Relaxed surfaces of Ni2Pt (P21/m)

Miller indices refer to the conventional cell with roughly a = 4.5 Å, b = 2.7 Å, c = 6.3 Å, beta = 90.5°. A slab's termination, or an adsorbate's site, needn't be the most stable one. Unless it was free, the lattice is the bulk crystal's, which may come from another functional.

A (001) slab (8 Ni and 4 Pt atoms, net moment 7.3 μB), relaxed in RPBE:
12
Lattice="2.6922 0 0 0 4.5123 0 0 0 24.8649" pbc="T T F"
Pt 2.019 1.848 7.138
Ni 0.673 4.109 7.176
Ni 0.673 1.089 9.241
Ni 2.019 3.441 9.198
Ni 2.019 0.412 11.31
Pt 0.673 2.691 11.29
Pt 2.019 1.841 13.575
Ni 0.673 4.12 13.554
Ni 2.019 3.444 15.624
Ni 0.673 1.092 15.667
Ni 2.019 0.423 17.689
Pt 0.673 2.684 17.727

A (001) slab with O added as an adsorbate (32 Ni, 1 O and 16 Pt atoms, net moment 28.6 μB), relaxed in RPBE with the first 24 atoms held:
49
Lattice="5.3843 4.5123 0 -5.3843 4.5123 0 0 0 24.8649" pbc="T T F"
Pt -0.673 1.848 5.888
Pt 2.019 1.848 5.888
Ni -4.711 4.109 5.926
Ni -2.019 4.109 5.926
Ni 0.673 4.109 5.926
Ni 3.365 4.109 5.926
Pt -0.673 6.361 5.888
Pt 2.019 6.361 5.888
Ni -3.365 3.441 7.948
Ni -0.673 3.441 7.948
Ni 2.019 3.441 7.948
Ni -0.673 7.953 7.948
Ni 0.673 1.089 7.991
Ni -2.019 5.601 7.991
Ni 0.673 5.601 7.991
Ni 3.365 5.601 7.991
Pt -2.019 2.691 10.04
Pt 0.673 2.691 10.04
Pt -2.019 7.204 10.04
Pt 0.673 7.204 10.04
Ni -3.365 4.925 10.06
Ni -0.673 4.925 10.06
Ni 2.019 4.925 10.06
Ni 4.711 4.925 10.06
Pt -0.672 1.836 12.331
Pt 2.018 1.836 12.331
Ni -4.711 4.121 12.288
Ni -2.007 4.123 12.305
Ni 0.673 4.121 12.308
Ni 3.353 4.123 12.305
Pt -0.674 6.358 12.322
Pt 2.02 6.358 12.322
Ni -3.36 3.472 14.345
Ni -0.678 7.984 14.345
Ni 0.673 1.132 14.437
Ni -0.655 3.44 14.381
Ni 2.001 3.44 14.381
Ni -1.976 5.597 14.428
Ni 0.673 5.61 14.42
Ni 3.322 5.597 14.428
Pt -2.051 2.689 16.449
Ni -3.343 4.958 16.414
Ni 4.689 4.958 16.414
Pt -1.987 7.202 16.449
Pt 0.673 7.283 16.441
Pt 0.673 2.607 16.56
Ni -0.678 4.968 16.559
Ni 2.024 4.968 16.559
O 0.673 4.333 17.675

A (001) slab with O added as an adsorbate (32 Ni, 1 O and 16 Pt atoms, net moment 29.1 μB), relaxed in RPBE with the first 24 atoms held:
49
Lattice="5.3843 4.5123 0 -5.3843 4.5123 0 0 0 24.8649" pbc="T T F"
Pt -0.673 1.848 5.888
Pt 2.019 1.848 5.888
Ni -4.711 4.109 5.926
Ni -2.019 4.109 5.926
Ni 0.673 4.109 5.926
Ni 3.365 4.109 5.926
Pt -0.673 6.361 5.888
Pt 2.019 6.361 5.888
Ni -3.365 3.441 7.948
Ni -0.673 3.441 7.948
Ni 2.019 3.441 7.948
Ni -0.673 7.953 7.948
Ni 0.673 1.089 7.991
Ni -2.019 5.601 7.991
Ni 0.673 5.601 7.991
Ni 3.365 5.601 7.991
Pt -2.019 2.691 10.04
Pt 0.673 2.691 10.04
Pt -2.019 7.204 10.04
Pt 0.673 7.204 10.04
Ni -3.365 4.925 10.06
Ni -0.673 4.925 10.06
Ni 2.019 4.925 10.06
Ni 4.711 4.925 10.06
Pt -0.676 1.833 12.326
Pt 2.022 1.833 12.326
Ni -4.711 4.11 12.31
Ni -2.02 4.112 12.308
Ni 0.673 4.112 12.304
Ni 3.366 4.112 12.308
Pt -0.674 6.344 12.322
Pt 2.02 6.344 12.322
Ni 0.673 1.081 14.406
Ni -3.365 3.441 14.368
Ni -0.645 3.419 14.38
Ni 1.991 3.419 14.38
Ni -2.036 5.566 14.426
Ni 0.673 5.583 14.4
Ni 3.382 5.566 14.426
Ni -0.673 7.953 14.368
Pt -2.043 2.673 16.445
Ni -0.68 4.912 16.423
Ni 2.026 4.912 16.423
Pt 0.673 7.122 16.45
Pt -1.995 7.185 16.445
Pt 0.673 2.739 16.562
Ni -3.355 4.901 16.562
Ni 4.702 4.901 16.562
O 0.673 1.015 17.689
